Relaxed surfaces of CsThLa2Sb2Te2 (R-3m)

Miller indices refer to the conventional cell with roughly a = 4.6 Å, c = 50.0 Å. A slab's termination, or an adsorbate's site, needn't be the most stable one. Unless it was free, the lattice is the bulk crystal's, which may come from another functional.

A (0001) slab with Cs beyond the crystal's formula (Cs2La2Sb2Te2Th), relaxed in r2SCAN+rVV10:
9
Lattice="4.6009 0 0 -2.3005 3.9845 0 0 0 32.8018" pbc="T T F"
Cs 0 0 8.399
Te 2.3 1.328 10.875
La 0 2.656 12.763
Sb 0 0 14.606
Th 2.3 1.328 16.401
Sb 0 2.656 18.196
La 0 0 20.039
Te 2.3 1.328 21.927
Cs 0 2.656 24.403
